Relaxed structures: I4/mmm VNi3(101) on F-43m InAs(110)

6 cells of VNi3(101) on 3 of InAs(110), with [11-1] along [1-10]; the film is strained by −0.4% and −4.6% in the plane and +2.9% along its normal. The learned potential PET-MAD placed the film on the substrate, for up to three pairs of terminations. DFT then relaxed up to 6 Å on each side of the interface, with the rest of the substrate held and the rest of the film rigid, and the same atoms of each slab alone.

The interface (33 As, 33 In, 72 Ni and 24 V atoms), relaxed in r2SCAN+rVV10:
162
Lattice="4.3047 0 0 0 18.2631 0 0 0 50.4" pbc="T T F"
As 2.158 1.722 7.673
As 2.158 7.81 7.673
As 2.158 13.897 7.673
In 0.003 0.433 8.405
In 0.003 6.521 8.405
In 0.003 12.609 8.405
In 2.162 3.034 9.984
In 2.162 9.122 9.984
In 2.162 15.209 9.984
As 0.009 4.554 10.107
As 0.009 10.642 10.107
As 0.009 16.73 10.107
As 2.156 1.553 12.2
As 2.156 7.641 12.2
As 2.156 13.728 12.2
In 0.003 0.021 12.259
In 0.003 6.109 12.259
In 0.003 12.196 12.259
In 2.152 3.044 14.376
As 0 4.566 14.376
In 2.152 9.132 14.376
As 0 10.653 14.376
In 2.152 15.219 14.376
As 0 16.741 14.376
In 0 0 16.528
As 2.152 1.522 16.528
In 0 6.088 16.528
As 2.152 7.61 16.528
In 0 12.175 16.528
As 2.152 13.697 16.528
In 2.152 3.044 18.681
As 0 4.566 18.681
In 2.152 9.132 18.681
As 0 10.653 18.681
In 2.152 15.219 18.681
As 0 16.741 18.681
In 0 0 20.833
As 2.152 1.522 20.833
In 0 6.088 20.833
As 2.152 7.61 20.833
In 0 12.175 20.833
As 2.152 13.697 20.833
In 2.152 3.044 22.985
As 0 4.566 22.985
In 2.152 9.132 22.985
As 0 10.653 22.985
In 2.152 15.219 22.985
As 0 16.741 22.985
As 2.103 1.49 25.131
In 4.233 6.105 25.088
As 2.103 7.596 25.131
In 0.109 12.2 25.102
As 2.261 13.71 25.155
In 4.274 18.231 25.151
As 3.848 4.52 27.125
As 0.222 10.615 27.157
In 1.667 2.979 27.28
In 2.366 9.093 27.275
In 2.477 15.223 27.294
As 0.235 16.976 27.448
In 2.418 17.546 29.499
In 3.757 5.376 29.56
In 0.666 11.471 29.564
As 3.483 14.423 29.786
As 0.959 2.288 29.863
As 2.221 8.404 29.881
Ni 3.072 1.409 30.806
Ni 0.071 7.543 30.84
Ni 1.372 13.644 30.808
Ni 0.17 16.479 30.836
Ni 1.585 4.4 30.883
Ni 2.856 10.509 30.9
V 0.884 0.399 31.598
V 2.218 6.542 31.607
V 3.535 12.666 31.631
V 3.715 3.519 31.671
V 0.722 9.647 31.694
V 2.259 15.699 31.681
Ni 0.084 5.661 32.397
Ni 1.424 11.789 32.409
Ni 3.009 17.811 32.379
Ni 1.584 2.569 32.456
Ni 2.93 8.691 32.493
Ni 0.077 14.768 32.516
Ni 3.729 1.66 33.234
Ni 2.247 4.737 33.244
Ni 0.821 16.916 33.246
Ni 0.786 7.777 33.257
Ni 3.604 10.858 33.253
Ni 2.21 13.877 33.279
Ni 1.569 0.767 34.04
Ni 0.101 3.828 34.037
Ni 2.952 6.864 34.046
Ni 1.474 9.941 34.048
Ni 0.063 12.962 34.075
Ni 2.963 16.024 34.067
V 2.259 2.902 34.843
V 0.798 5.956 34.856
V 3.652 9.004 34.854
V 2.21 12.054 34.873
V 0.797 15.095 34.875
V 3.688 18.137 34.867
Ni 0.085 1.996 35.638
Ni 2.942 5.036 35.638
Ni 1.498 8.089 35.639
Ni 1.51 17.22 35.649
Ni 0.056 11.13 35.65
Ni 2.937 14.18 35.657
Ni 2.234 1.093 36.461
Ni 0.799 4.136 36.461
Ni 3.669 7.18 36.461
Ni 2.234 10.224 36.461
Ni 0.799 13.268 36.461
Ni 3.669 16.312 36.461
Ni 0.102 0.191 37.271
Ni 2.972 3.235 37.271
Ni 1.537 6.279 37.271
Ni 0.102 9.322 37.271
Ni 2.972 12.366 37.271
Ni 1.537 15.41 37.271
V 0.815 2.319 38.058
V 3.685 5.363 38.058
V 2.25 8.407 38.058
V 0.815 11.451 38.058
V 3.685 14.495 38.058
V 2.25 17.539 38.058
Ni 2.969 1.407 38.851
Ni 1.534 4.45 38.851
Ni 0.099 7.494 38.851
Ni 2.969 10.538 38.851
Ni 1.534 13.582 38.851
Ni 0.099 16.626 38.851
Ni 0.821 0.5 39.639
Ni 3.691 3.544 39.639
Ni 2.256 6.588 39.639
Ni 0.821 9.632 39.639
Ni 3.691 12.675 39.639
Ni 2.256 15.719 39.639
Ni 1.547 2.638 40.423
Ni 0.112 5.682 40.423
Ni 2.982 8.726 40.423
Ni 1.547 11.77 40.423
Ni 0.112 14.814 40.423
Ni 2.982 17.858 40.423
V 3.703 1.724 41.32
V 2.268 4.768 41.32
V 0.834 7.812 41.32
V 3.703 10.856 41.32
V 2.268 13.9 41.32
V 0.834 16.943 41.32
Ni 1.528 0.795 41.972
Ni 0.093 3.839 41.972
Ni 2.962 6.883 41.972
Ni 1.528 9.927 41.972
Ni 0.093 12.971 41.972
Ni 2.962 16.015 41.972
Ni 2.236 2.955 42.788
Ni 0.801 5.998 42.788
Ni 3.671 9.042 42.788
Ni 2.236 12.086 42.788
Ni 0.801 15.13 42.788
Ni 3.671 18.174 42.788

The strained slab of I4/mmm VNi3(101) alone (72 Ni and 24 V atoms), relaxed in r2SCAN+rVV10:
96
Lattice="4.3047 0 0 0 18.2631 0 0 0 25.6" pbc="T T F"
Ni 3 1.402 6.831
Ni 1.564 4.447 6.831
Ni 0.129 7.49 6.831
Ni 2.999 10.534 6.831
Ni 1.565 13.578 6.831
Ni 0.129 16.622 6.831
V 0.824 0.484 7.62
V 3.692 3.528 7.62
V 2.258 6.572 7.62
V 0.823 9.616 7.62
V 3.693 12.66 7.62
V 2.258 15.704 7.62
Ni 1.504 2.597 8.331
Ni 0.069 5.641 8.332
Ni 2.939 8.685 8.331
Ni 1.504 11.729 8.332
Ni 0.069 14.773 8.331
Ni 2.939 17.816 8.332
Ni 3.682 1.699 9.162
Ni 2.247 4.743 9.162
Ni 0.812 7.787 9.162
Ni 3.682 10.831 9.162
Ni 2.247 13.875 9.162
Ni 0.812 16.918 9.162
Ni 1.539 0.794 9.986
Ni 0.104 3.838 9.986
Ni 2.973 6.882 9.986
Ni 1.539 9.926 9.986
Ni 0.104 12.97 9.986
Ni 2.974 16.014 9.986
V 2.246 2.92 10.797
V 0.811 5.964 10.797
V 3.681 9.008 10.797
V 2.246 12.052 10.797
V 0.811 15.095 10.797
V 3.681 18.139 10.797
Ni 0.088 2.004 11.576
Ni 2.958 5.048 11.576
Ni 1.523 8.092 11.576
Ni 0.088 11.136 11.576
Ni 2.958 14.18 11.576
Ni 1.523 17.223 11.576
Ni 2.253 1.099 12.394
Ni 0.818 4.143 12.394
Ni 3.688 7.187 12.394
Ni 2.253 10.23 12.394
Ni 0.818 13.274 12.394
Ni 3.688 16.318 12.394
Ni 0.12 0.197 13.204
Ni 2.99 3.241 13.204
Ni 1.555 6.285 13.204
Ni 0.12 9.329 13.204
Ni 2.99 12.373 13.204
Ni 1.555 15.416 13.204
V 0.834 2.326 13.991
V 3.703 5.369 13.991
V 2.268 8.413 13.991
V 0.834 11.457 13.991
V 3.703 14.501 13.991
V 2.268 17.545 13.991
Ni 2.987 1.413 14.784
Ni 1.553 4.457 14.784
Ni 0.118 7.501 14.784
Ni 2.987 10.544 14.784
Ni 1.553 13.588 14.784
Ni 0.118 16.632 14.784
Ni 0.84 0.506 15.572
Ni 3.709 3.55 15.572
Ni 2.275 6.594 15.572
Ni 0.84 9.638 15.572
Ni 3.709 12.682 15.572
Ni 2.275 15.726 15.572
Ni 1.565 2.645 16.356
Ni 0.131 5.688 16.356
Ni 3 8.732 16.356
Ni 1.565 11.776 16.356
Ni 0.131 14.82 16.356
Ni 3 17.864 16.356
V 3.722 1.73 17.254
V 2.287 4.774 17.254
V 0.852 7.818 17.254
V 3.722 10.862 17.254
V 2.287 13.906 17.254
V 0.852 16.95 17.254
Ni 1.546 0.802 17.906
Ni 0.112 3.845 17.906
Ni 2.981 6.889 17.906
Ni 1.546 9.933 17.906
Ni 0.112 12.977 17.906
Ni 2.981 16.021 17.906
Ni 2.255 2.961 18.722
Ni 0.82 6.005 18.722
Ni 3.69 9.049 18.722
Ni 2.255 12.092 18.722
Ni 0.82 15.136 18.722
Ni 3.69 18.18 18.722

The interface (33 As, 33 In, 72 Ni and 24 V atoms), relaxed in r2SCAN+rVV10:
162
Lattice="4.3047 0 0 0 18.2631 0 0 0 48" pbc="T T F"
As 2.158 1.722 6.588
As 2.158 7.81 6.588
As 2.158 13.897 6.588
In 0.003 0.433 7.32
In 0.003 6.521 7.32
In 0.003 12.609 7.32
In 2.162 3.034 8.899
In 2.162 9.122 8.899
In 2.162 15.209 8.899
As 0.009 4.554 9.022
As 0.009 10.642 9.022
As 0.009 16.73 9.022
As 2.156 1.553 11.115
As 2.156 7.641 11.115
As 2.156 13.728 11.115
In 0.003 0.021 11.174
In 0.003 6.109 11.174
In 0.003 12.196 11.174
In 2.152 3.044 13.291
As 0 4.566 13.291
In 2.152 9.132 13.291
As 0 10.653 13.291
In 2.152 15.219 13.291
As 0 16.741 13.291
In 0 0 15.443
As 2.152 1.522 15.443
In 0 6.088 15.443
As 2.152 7.61 15.443
In 0 12.175 15.443
As 2.152 13.697 15.443
In 2.152 3.044 17.596
As 0 4.566 17.596
In 2.152 9.132 17.596
As 0 10.653 17.596
In 2.152 15.219 17.596
As 0 16.741 17.596
In 0 0 19.748
As 2.152 1.522 19.748
In 0 6.088 19.748
As 2.152 7.61 19.748
In 0 12.175 19.748
As 2.152 13.697 19.748
In 2.152 3.044 21.9
As 0 4.566 21.9
In 2.152 9.132 21.9
As 0 10.653 21.9
In 2.152 15.219 21.9
As 0 16.741 21.9
In 4.195 0.024 23.995
As 2.057 1.51 24.033
In 0.123 6.116 24.001
As 2.277 7.612 24.049
As 2.175 13.641 24.045
In 0.056 12.11 24.132
As 3.881 16.689 26.012
In 2.163 3.066 26.127
As 0.021 4.584 26.099
In 1.733 15.148 26.173
In 2.391 9.034 26.264
As 0.303 10.782 26.46
In 2.281 11.73 28.263
In 0.792 5.546 28.391
In 3.797 17.704 28.39
As 3.6 8.511 28.714
As 0.833 14.628 28.721
As 2.195 2.472 28.752
Ni 1.482 7.747 29.429
Ni 0.131 10.619 29.356
Ni 3.022 13.832 29.432
Ni 0.095 1.652 29.495
Ni 2.961 4.575 29.563
Ni 1.626 16.701 29.564
Ni 2.281 0.675 30.259
Ni 3.673 6.798 30.302
Ni 2.311 9.863 30.309
Ni 0.889 12.854 30.287
Ni 0.848 3.752 30.361
Ni 3.792 15.915 30.372
V 1.567 5.896 31.096
V 3.059 11.964 31.056
V 0.18 18.046 31.099
V 3.047 2.839 31.198
V 0.161 8.966 31.157
V 1.654 14.988 31.196
Ni 0.886 1.9 31.933
Ni 3.726 4.986 31.922
Ni 2.288 8.022 31.914
Ni 0.877 11.066 31.883
Ni 3.782 14.064 31.931
Ni 2.321 17.147 31.917
Ni 3.042 0.997 32.726
Ni 1.58 4.065 32.728
Ni 0.151 7.112 32.723
Ni 3.026 10.162 32.719
Ni 1.632 13.163 32.736
Ni 0.172 16.229 32.733
Ni 0.904 0.102 33.531
Ni 3.761 3.153 33.532
Ni 2.32 6.205 33.52
Ni 0.889 9.252 33.525
Ni 3.784 12.274 33.529
Ni 2.345 15.324 33.537
V 1.614 2.238 34.327
V 0.171 5.292 34.33
V 3.044 8.335 34.32
V 1.615 11.37 34.331
V 0.189 14.408 34.324
V 3.051 17.457 34.336
Ni 3.761 1.324 35.129
Ni 2.326 4.368 35.129
Ni 0.891 7.412 35.129
Ni 3.761 10.456 35.129
Ni 2.326 13.5 35.129
Ni 0.891 16.544 35.129
Ni 1.624 0.421 35.939
Ni 0.189 3.465 35.939
Ni 3.059 6.508 35.939
Ni 1.624 9.552 35.939
Ni 0.189 12.596 35.939
Ni 3.059 15.64 35.939
Ni 2.353 2.561 36.731
Ni 0.919 5.605 36.731
Ni 3.788 8.649 36.731
Ni 2.353 11.693 36.731
Ni 0.919 14.737 36.731
Ni 3.788 17.781 36.731
V 0.202 1.649 37.513
V 3.071 4.693 37.513
V 1.636 7.737 37.513
V 0.202 10.781 37.513
V 3.071 13.824 37.513
V 1.636 16.868 37.513
Ni 2.351 0.733 38.323
Ni 0.917 3.777 38.323
Ni 3.786 6.821 38.323
Ni 2.351 9.864 38.323
Ni 0.917 12.908 38.323
Ni 3.786 15.952 38.323
Ni 3.065 2.871 39.133
Ni 1.63 5.915 39.133
Ni 0.196 8.959 39.133
Ni 3.065 12.003 39.133
Ni 1.63 15.046 39.133
Ni 0.196 18.09 39.133
Ni 0.933 1.97 39.948
Ni 3.803 5.014 39.948
Ni 2.368 8.058 39.948
Ni 0.933 11.102 39.948
Ni 3.803 14.146 39.948
Ni 2.368 17.189 39.948
V 3.072 1.048 40.704
V 1.637 4.092 40.704
V 0.202 7.136 40.704
V 3.072 10.18 40.704
V 1.637 13.224 40.704
V 0.202 16.268 40.704
Ni 0.879 0.123 41.451
Ni 3.749 3.167 41.451
Ni 2.314 6.211 41.451
Ni 0.879 9.255 41.451
Ni 3.749 12.299 41.451
Ni 2.314 15.343 41.451

The strained slab of I4/mmm VNi3(101) alone (72 Ni and 24 V atoms), relaxed in r2SCAN+rVV10:
96
Lattice="4.3047 0 0 0 18.2631 0 0 0 25.6" pbc="T T F"
Ni 0.204 1.599 6.837
Ni 3.074 4.643 6.837
Ni 1.639 7.687 6.837
Ni 0.204 10.731 6.837
Ni 3.074 13.774 6.837
Ni 1.639 16.818 6.837
Ni 2.361 0.718 7.66
Ni 0.926 3.762 7.66
Ni 3.796 6.806 7.66
Ni 2.361 9.85 7.66
Ni 0.926 12.893 7.66
Ni 3.796 15.937 7.66
V 3.049 2.834 8.313
V 1.614 5.878 8.313
V 0.179 8.921 8.313
V 3.049 11.965 8.313
V 1.614 15.009 8.313
V 0.179 18.053 8.313
Ni 0.892 1.914 9.215
Ni 3.762 4.958 9.215
Ni 2.327 8.002 9.215
Ni 0.892 11.046 9.215
Ni 3.762 14.089 9.215
Ni 2.327 17.133 9.215
Ni 3.049 1.01 10.012
Ni 1.614 4.054 10.012
Ni 0.179 7.098 10.012
Ni 3.049 10.142 10.012
Ni 1.614 13.186 10.012
Ni 0.179 16.229 10.012
Ni 0.904 0.103 10.804
Ni 3.773 3.147 10.804
Ni 2.339 6.19 10.804
Ni 0.904 9.234 10.804
Ni 3.773 12.278 10.804
Ni 2.339 15.322 10.804
V 1.617 2.232 11.584
V 0.182 5.276 11.584
V 3.052 8.32 11.584
V 1.617 11.364 11.584
V 0.182 14.408 11.584
V 3.052 17.451 11.584
Ni 3.767 1.315 12.401
Ni 2.332 4.359 12.401
Ni 0.897 7.403 12.401
Ni 3.767 10.447 12.401
Ni 2.332 13.491 12.401
Ni 0.897 16.535 12.401
Ni 1.63 0.412 13.211
Ni 0.195 3.456 13.211
Ni 3.065 6.5 13.211
Ni 1.63 9.543 13.211
Ni 0.195 12.587 13.211
Ni 3.065 15.631 13.211
Ni 2.36 2.553 14.003
Ni 0.925 5.596 14.003
Ni 3.794 8.64 14.003
Ni 2.36 11.684 14.003
Ni 0.925 14.728 14.003
Ni 3.794 17.772 14.003
V 0.207 1.64 14.784
V 3.077 4.684 14.784
V 1.642 7.728 14.784
V 0.207 10.772 14.784
V 3.077 13.816 14.784
V 1.642 16.86 14.784
Ni 2.357 0.724 15.594
Ni 0.923 3.768 15.594
Ni 3.792 6.812 15.594
Ni 2.357 9.855 15.594
Ni 0.923 12.899 15.594
Ni 3.792 15.943 15.594
Ni 3.071 2.862 16.405
Ni 1.636 5.906 16.405
Ni 0.202 8.95 16.405
Ni 3.071 11.994 16.405
Ni 1.636 15.038 16.405
Ni 0.202 18.082 16.405
Ni 0.939 1.961 17.22
Ni 3.809 5.005 17.22
Ni 2.374 8.049 17.22
Ni 0.939 11.093 17.22
Ni 3.809 14.137 17.22
Ni 2.374 17.181 17.22
V 3.078 1.04 17.976
V 1.643 4.084 17.976
V 0.208 7.127 17.976
V 3.078 10.171 17.976
V 1.643 13.215 17.976
V 0.208 16.259 17.976
Ni 0.885 0.115 18.723
Ni 3.755 3.158 18.723
Ni 2.32 6.202 18.723
Ni 0.885 9.246 18.723
Ni 3.755 12.29 18.723
Ni 2.32 15.334 18.723

The interface (33 As, 33 In, 72 Ni and 24 V atoms), relaxed in r2SCAN+rVV10:
162
Lattice="4.3047 0 0 0 18.2631 0 0 0 50.4" pbc="T T F"
As 2.158 1.722 7.531
As 2.158 7.81 7.531
As 2.158 13.897 7.531
In 0.003 0.433 8.264
In 0.003 6.521 8.264
In 0.003 12.609 8.264
In 2.162 3.034 9.843
In 2.162 9.122 9.843
In 2.162 15.209 9.843
As 0.009 4.554 9.965
As 0.009 10.642 9.965
As 0.009 16.73 9.965
In 0.003 0.021 12.117
As 2.156 1.553 12.058
In 0.003 6.109 12.117
As 2.156 7.641 12.058
In 0.003 12.196 12.117
As 2.156 13.728 12.058
In 2.152 3.044 14.234
As 0 4.566 14.234
In 2.152 9.132 14.234
As 0 10.653 14.234
In 2.152 15.219 14.234
As 0 16.741 14.234
In 0 0 16.387
As 2.152 1.522 16.387
In 0 6.088 16.387
As 2.152 7.61 16.387
In 0 12.175 16.387
As 2.152 13.697 16.387
In 2.152 3.044 18.539
As 0 4.566 18.539
In 2.152 9.132 18.539
As 0 10.653 18.539
In 2.152 15.219 18.539
As 0 16.741 18.539
In 0 0 20.691
As 2.152 1.522 20.691
In 0 6.088 20.691
As 2.152 7.61 20.691
In 0 12.175 20.691
As 2.152 13.697 20.691
In 2.152 3.044 22.844
As 0 4.566 22.844
In 2.152 9.132 22.844
As 0 10.653 22.844
In 2.152 15.219 22.844
As 0 16.741 22.844
In 0.01 12.184 24.944
As 2.163 13.64 24.889
In 4.283 0.096 24.959
In 0.018 6.058 25.014
As 2.179 7.597 25.023
As 2.128 1.611 25.079
In 2.225 15.366 26.807
In 2.258 9.199 27.116
As 0.105 10.72 27.086
As 0.071 16.84 27.12
As 4.25 4.562 27.195
In 2.095 2.984 27.416
As 2.425 14.035 29.122
In 0.45 12.141 29.26
In 3.759 5.951 29.36
As 1.734 8.292 29.571
In 3.942 16.578 29.78
As 2.091 1.657 29.875
V 0.081 0.722 31.075
V 3.144 3.577 31.118
V 1.713 6.435 31.178
V 0.23 9.597 31.171
V 2.838 12.728 31.159
V 1.823 15.473 31.181
Ni 2.307 17.893 31.639
Ni 1.011 2.693 31.811
Ni 2.425 8.707 31.836
Ni 0.793 11.805 31.822
Ni 3.918 5.669 31.912
Ni 3.932 14.711 31.92
Ni 0.198 16.969 32.463
Ni 3.031 10.875 32.64
Ni 3.14 1.745 32.718
Ni 1.782 4.726 32.721
Ni 0.278 7.825 32.682
Ni 1.678 13.862 32.83
Ni 0.993 0.803 33.424
Ni 3.914 3.854 33.497
Ni 2.444 6.907 33.486
Ni 0.94 9.971 33.456
Ni 3.832 12.968 33.539
Ni 2.386 16.083 33.451
V 3.151 18.147 34.228
V 1.716 2.933 34.334
V 0.297 5.998 34.31
V 3.118 9.048 34.267
V 1.697 12.056 34.33
V 0.221 15.173 34.294
Ni 3.869 2.015 35.09
Ni 2.436 5.076 35.097
Ni 0.974 8.133 35.085
Ni 3.845 11.151 35.099
Ni 2.404 14.238 35.112
Ni 0.974 17.264 35.058
Ni 1.725 1.116 35.875
Ni 0.285 4.167 35.892
Ni 3.145 7.228 35.884
Ni 1.71 10.254 35.896
Ni 0.268 13.313 35.89
Ni 3.138 16.374 35.892
Ni 3.872 0.224 36.71
Ni 2.437 3.268 36.71
Ni 1.002 6.312 36.71
Ni 3.872 9.356 36.71
Ni 2.437 12.4 36.71
Ni 1.002 15.444 36.71
V 0.289 2.354 37.509
V 3.159 5.398 37.509
V 1.724 8.442 37.509
V 0.289 11.486 37.509
V 3.159 14.529 37.509
V 1.724 17.573 37.509
Ni 2.441 1.441 38.282
Ni 1.006 4.485 38.282
Ni 3.876 7.529 38.282
Ni 2.441 10.573 38.282
Ni 1.006 13.617 38.282
Ni 3.876 16.66 38.282
Ni 0.303 0.535 39.091
Ni 3.173 3.579 39.091
Ni 1.738 6.623 39.091
Ni 0.303 9.667 39.091
Ni 3.173 12.711 39.091
Ni 1.738 15.755 39.091
Ni 1.031 2.677 39.864
Ni 3.901 5.721 39.864
Ni 2.466 8.764 39.864
Ni 1.031 11.808 39.864
Ni 3.901 14.852 39.864
Ni 2.466 17.896 39.864
V 3.175 1.752 40.748
V 1.74 4.796 40.748
V 0.305 7.84 40.748
V 3.175 10.884 40.748
V 1.74 13.928 40.748
V 0.305 16.971 40.748
Ni 1.039 0.855 41.447
Ni 3.908 3.898 41.447
Ni 2.474 6.942 41.447
Ni 1.039 9.986 41.447
Ni 3.908 13.03 41.447
Ni 2.474 16.074 41.447
Ni 1.756 2.975 42.289
Ni 0.321 6.019 42.289
Ni 3.191 9.063 42.289
Ni 1.756 12.107 42.289
Ni 0.321 15.15 42.289
Ni 3.191 18.194 42.289
Ni 3.91 2.08 42.928
Ni 2.476 5.124 42.928
Ni 1.041 8.168 42.928
Ni 3.91 11.212 42.928
Ni 2.476 14.256 42.928
Ni 1.041 17.3 42.928

The strained slab of I4/mmm VNi3(101) alone (72 Ni and 24 V atoms), relaxed in r2SCAN+rVV10:
96
Lattice="4.3047 0 0 0 18.2631 0 0 0 25.6" pbc="T T F"
V 0.304 0.515 6.947
V 3.173 3.559 6.947
V 1.738 6.603 6.947
V 0.304 9.647 6.947
V 3.173 12.691 6.947
V 1.738 15.735 6.947
Ni 0.944 2.642 7.529
Ni 3.813 5.685 7.529
Ni 2.378 8.729 7.529
Ni 0.944 11.773 7.529
Ni 3.813 14.817 7.529
Ni 2.378 17.861 7.529
Ni 3.105 1.728 8.361
Ni 1.67 4.772 8.361
Ni 0.236 7.816 8.361
Ni 3.105 10.859 8.361
Ni 1.67 13.903 8.361
Ni 0.236 16.947 8.361
Ni 0.982 0.836 9.185
Ni 3.852 3.88 9.185
Ni 2.417 6.924 9.185
Ni 0.982 9.967 9.185
Ni 3.852 13.011 9.185
Ni 2.417 16.055 9.185
V 1.704 2.969 10.018
V 0.269 6.013 10.018
V 3.139 9.056 10.018
V 1.704 12.1 10.018
V 0.269 15.144 10.018
V 3.139 18.188 10.018
Ni 3.859 2.056 10.796
Ni 2.424 5.099 10.796
Ni 0.989 8.143 10.796
Ni 3.859 11.187 10.796
Ni 2.424 14.231 10.796
Ni 0.989 17.275 10.796
Ni 1.719 1.152 11.592
Ni 0.284 4.196 11.592
Ni 3.154 7.239 11.592
Ni 1.719 10.283 11.592
Ni 0.284 13.327 11.592
Ni 3.154 16.371 11.592
Ni 3.877 0.244 12.418
Ni 2.443 3.288 12.418
Ni 1.008 6.331 12.418
Ni 3.877 9.375 12.418
Ni 2.443 12.419 12.418
Ni 1.008 15.463 12.418
V 0.295 2.373 13.217
V 3.165 5.417 13.217
V 1.73 8.461 13.217
V 0.295 11.505 13.217
V 3.165 14.549 13.217
V 1.73 17.593 13.217
Ni 2.447 1.46 13.99
Ni 1.012 4.504 13.99
Ni 3.882 7.548 13.99
Ni 2.447 10.592 13.99
Ni 1.012 13.636 13.99
Ni 3.882 16.68 13.99
Ni 0.309 0.555 14.799
Ni 3.179 3.599 14.799
Ni 1.744 6.642 14.799
Ni 0.309 9.686 14.799
Ni 3.179 12.73 14.799
Ni 1.744 15.774 14.799
Ni 1.037 2.696 15.572
Ni 3.907 5.74 15.572
Ni 2.472 8.784 15.572
Ni 1.037 11.828 15.572
Ni 3.907 14.871 15.572
Ni 2.472 17.915 15.572
V 3.181 1.772 16.456
V 1.746 4.815 16.456
V 0.311 7.859 16.456
V 3.181 10.903 16.456
V 1.746 13.947 16.456
V 0.311 16.991 16.456
Ni 1.045 0.874 17.154
Ni 3.914 3.918 17.154
Ni 2.479 6.962 17.154
Ni 1.045 10.005 17.154
Ni 3.914 13.049 17.154
Ni 2.479 16.093 17.154
Ni 1.762 2.994 17.997
Ni 0.327 6.038 17.997
Ni 3.197 9.082 17.997
Ni 1.762 12.126 17.997
Ni 0.327 15.17 17.997
Ni 3.197 18.213 17.997
Ni 3.917 2.1 18.635
Ni 2.482 5.144 18.635
Ni 1.047 8.187 18.635
Ni 3.917 11.231 18.635
Ni 2.482 14.275 18.635
Ni 1.047 17.319 18.635
